Relaxed structures from a DFT study of the aqueous cleavage of the Si-N bond of Si(OH)3-NHSi(CH3)3 (a cluster model of SiCN) by F⁻; 3 further explicit waters

They can include metastable forms and fragments. Learned potentials proposed many of the starting structures.

The reactants' complex (3 C, 1 F, 19 H, 1 N, 6 O and 2 Si atoms, charge -1, singlet), relaxed in B3LYP-D4 in a continuum of water:
32
pbc="F F F"
C -3.195 0.035 -0.686
Si -1.477 0.566 -1.208
C -0.666 -0.826 -2.154
C -1.554 2.114 -2.249
N -0.506 0.97 0.212
Si -0.417 0.112 1.704
O 0.764 0.708 2.653
O -1.754 0.278 2.661
O -0.282 -1.486 1.362
F 3.161 0.76 1.822
O 2.299 0.599 -0.665
O 1.95 -2.118 -0.037
O 3.721 -1.753 2.074
H -3.704 0.836 -0.125
H -3.813 -0.214 -1.565
H -3.156 -0.86 -0.042
H 0.342 -0.545 -2.498
H -0.575 -1.731 -1.533
H -1.271 -1.082 -3.04
H -0.544 2.44 -2.548
H -2.031 2.941 -1.697
H -2.138 1.935 -3.166
H -0.421 1.981 0.341
H 1.716 0.74 2.32
H -2.61 0.049 2.271
H 0.503 -1.768 0.818
H 2.718 0.717 0.228
H 1.349 0.784 -0.489
H 2.594 -2.138 0.711
H 2.101 -1.227 -0.431
H 3.36 -2.045 2.924
H 3.535 -0.771 2.034

The products' complex (3 C, 1 F, 19 H, 1 N, 6 O and 2 Si atoms, charge -1, singlet), relaxed in B3LYP-D4 in a continuum of water:
32
pbc="F F F"
C 0.07 0.526 1.327
Si 1.519 1.144 0.325
C 2.818 1.872 1.46
C 0.999 2.413 -0.942
N 2.147 -0.238 -0.578
Si -1.133 -1.394 -2.031
O -1.365 -2.312 -0.765
O -1.877 0.073 -1.97
O 0.425 -1.166 -2.483
F -1.753 -2.099 -3.376
O -3.056 -1.852 1.146
O -3.625 0.563 0.071
O 0.612 -3.148 0.779
H 0.39 -0.238 2.055
H -0.387 1.356 1.89
H -0.704 0.082 0.685
H 3.161 1.128 2.198
H 2.417 2.738 2.012
H 3.697 2.213 0.887
H 0.624 3.325 -0.449
H 1.851 2.702 -1.58
H 0.201 2.021 -1.592
H 2.991 -0.038 -1.12
H 0.863 -2.382 1.314
H 2.345 -1.065 -0.01
H 1.053 -0.816 -1.773
H -2.384 -2.046 0.409
H -2.533 -1.794 1.959
H -3.464 -0.279 0.576
H -3.268 1.266 0.634
H -2.516 0.252 -1.235
H -0.118 -2.808 0.179

An intermediate (3 C, 1 F, 19 H, 1 N, 6 O and 2 Si atoms, charge -1, singlet), relaxed in B3LYP-D4 in a continuum of water:
32
pbc="F F F"
C 0.939 -0.439 -3.055
Si -0.335 -0.615 -1.7
C -2.035 -0.846 -2.425
C 0.143 -2.001 -0.556
N -0.344 0.971 -0.817
Si -0.816 1.159 1.144
O -2.139 0.178 0.787
O 0.601 0.549 1.611
O -0.942 2.807 0.789
F -1.438 1.435 2.756
O 1.829 1.839 3.557
O 2.833 0.583 0.264
O 0.561 -1.651 3.045
H 0.689 0.393 -3.733
H 1.939 -0.249 -2.632
H 0.993 -1.363 -3.654
H -2.316 0.019 -3.049
H -2.045 -1.742 -3.068
H -2.799 -0.973 -1.645
H -0.571 -2.114 0.273
H 1.147 -1.844 -0.133
H 0.161 -2.943 -1.13
H -0.958 1.615 -1.328
H -2.716 0.055 1.553
H 0.586 1.398 -0.889
H -1.207 3.326 1.561
H 1.194 1.934 4.28
H 1.322 1.354 2.833
H 2.845 -0.206 -0.295
H 1.951 0.542 0.758
H 0.557 -0.812 2.484
H 0.37 -2.361 2.415

An intermediate (3 C, 1 F, 19 H, 1 N, 6 O and 2 Si atoms, charge -1, singlet), relaxed in B3LYP-D4 in a continuum of water:
32
pbc="F F F"
C -2.705 -1.842 -0.173
Si -1.5 -0.464 -0.576
C -2.459 1.023 -1.199
C -0.342 -1.043 -1.927
N -0.668 -0.115 0.927
Si 0.295 1.278 1.37
O -0.398 2.824 1.368
O 0.946 1.55 -0.235
O 1.886 1.047 1.929
F -0.243 1.089 3.06
O 3.47 -0.854 0.727
O 2.93 0.478 -1.674
O 1.133 -2.384 1.179
H -2.174 -2.746 0.17
H -3.298 -2.115 -1.062
H -3.408 -1.539 0.622
H -3.03 0.763 -2.107
H -1.796 1.866 -1.452
H -3.174 1.375 -0.436
H -0.933 -1.408 -2.784
H 0.307 -0.232 -2.286
H 0.3 -1.869 -1.582
H -1.22 -0.437 1.723
H -0.886 3.009 2.183
H 0.383 2.099 -0.796
H 1.902 0.857 2.878
H 3.419 -0.528 -0.2
H 2.966 -0.158 1.214
H 3.587 1.181 -1.785
H 2.188 0.898 -1.153
H 0.514 -1.619 1.088
H 2.008 -1.983 0.987

An intermediate (3 C, 1 F, 19 H, 1 N, 6 O and 2 Si atoms, charge -1, singlet), relaxed in B3LYP-D4 in a continuum of water:
32
pbc="F F F"
C -2.069 1.016 -0.346
Si -0.265 1.411 -0.567
C 0.134 1.738 -2.36
C 0.281 2.844 0.484
N 0.669 -0.096 -0.132
Si 1.38 -0.477 1.684
O 1.638 -2.061 1.312
O 2.567 0.647 1.31
O -0.143 -0.047 2.257
F 1.993 -0.648 3.283
O -0.053 -3.038 -0.383
O -1.921 -2.175 1.315
O -0.808 -2.165 -2.736
H -2.324 0.849 0.71
H -2.349 0.117 -0.918
H -2.676 1.858 -0.718
H -0.181 0.901 -3.003
H -0.386 2.647 -2.707
H 1.217 1.892 -2.502
H 0.117 2.656 1.555
H 1.346 3.075 0.328
H -0.306 3.733 0.196
H 1.488 -0.158 -0.746
H 1.026 -2.485 0.613
H 3.187 0.8 2.037
H -0.204 -0.064 3.223
H -0.268 -1.377 -2.894
H -1.259 -2.557 0.661
H 0.102 -0.91 -0.401
H -1.448 -1.408 1.69
H 0.011 -4.003 -0.41
H -0.499 -2.514 -1.834

A reactant or product on its own (3 C, 13 H, 1 N, 3 O and 2 Si atoms, singlet), relaxed in B3LYP-D4 in a continuum of water:
22
pbc="F F F"
C 1.426 1.243 0.426
Si 0.857 -0.47 -0.054
C 1.363 -1.723 1.239
C 1.576 -0.962 -1.709
N -0.893 -0.446 -0.171
Si -2.024 0.796 0.048
O -3.482 0.09 -0.26
O -2.001 1.513 1.532
O -1.778 2.128 -0.89
H 2.525 1.259 0.508
H 1.133 1.993 -0.325
H 1.011 1.551 1.399
H 0.973 -2.724 0.988
H 2.461 -1.797 1.31
H 0.973 -1.445 2.232
H 2.676 -1.025 -1.66
H 1.308 -0.231 -2.49
H 1.195 -1.949 -2.024
H -1.311 -1.348 -0.408
H -4.28 0.628 -0.155
H -2.039 0.931 2.305
H -1.669 1.986 -1.842
